LaPd2Ag3 (P6/mmm)

LaPd2Ag3 was derived from LaPt2Ag3 (P6/mmm; itself a constructed crystal) by replacing Pt by Pd.

Method
Structure relaxed by r2SCAN in our DFT code. Relaxed separately: the hybrid HSE06 (our DFT code).

Computing times, on virtual CPUs of a shared AMD EPYC server
Method | k-points | One run
r2SCAN (our DFT code) | 8×8×9 | 41 s on 1 CPU
OFR2 (VASP) | 8×8×9 | not given
r2SCAN+rVV10 (our DFT code) | 8×8×9 | 29 s on 1 CPU
HSE03+SOC (our DFT code) | 7×7×7 | 93 s on 16 CPUs
HSE06 (our DFT code) | 7×7×7 | 36 s on 6 CPUs
One run is the wall time to compute the 6-atom cell from scratch, at fixed geometry with those k-points, plus any analysis of its bands, orbitals and charges, which differs between methods.

The plasma energy is the unscreened one, from the bands' slopes on the Fermi surface, which was sampled on a fine grid of its own, and not on the k-mesh. It is not the plasmon's energy, which is shifted by transitions between bands. Among metals that have been measured, Drude fits to optical data mostly come within 10% of such values for simple and noble metals. They are up to about 40% lower for transition metals and their compounds, and lower still for strongly correlated ones. The mean over directions is a root mean square. The resistivity is only the part that phonons cause in a perfect, ordered crystal, by the Boltzmann equation with harmonic phonons and no thermal expansion. In tests, half of 74 compounds measured 1.1 to 2 times r2SCAN's value, or 1.2 to 2.1 times PBEsol's, in part from their defects. A quarter measured more, carbides often several times as much, and a few about a third less than was computed. The mean over directions is the inverse of the mean conductivity, and is near a polycrystal's value. HSE06 tends to make a metal's bands too wide and its moments too large, so a GGA is often nearer to measurement.

Structure
data_LaPd2Ag3
_symmetry_space_group_name_H-M 'P6/mmm'
_symmetry_Int_Tables_number 191
_cell_length_a 5.457
_cell_length_b 5.457
_cell_length_c 4.621
_cell_angle_alpha 90
_cell_angle_beta 90
_cell_angle_gamma 120
loop_
_atom_site_label
_atom_site_fract_x
_atom_site_fract_y
_atom_site_fract_z
Ag1 0 0.5 0.5
La1 0 0 0
Pd1 0.3333 0.6667 0

Properties
Property | Method and value
Formation energy (eV/atom) | r2SCAN gives −0.424, HSE06 gives −0.481
Volume per atom (Å³) | r2SCAN gives 19.86, HSE06 gives 20.14
Resistivity from phonons at 300 K (mean over directions), in μΩ cm | r2SCAN gives 14.1
Drude plasma energy (mean over directions), in eV | r2SCAN gives 3.80

It has no band gap in r2SCAN. It has none in HSE03+SOC or HSE06 either. BLYP in the program Quantum ESPRESSO disagrees on the volume per atom, giving 21.72 Å³.

Stability
At 0 K, r2SCAN finds no imaginary vibration in a supercell of 72 atoms, though the machine-learned potential SevenNet-l3i5 finds a vibration that is very soft or unstable.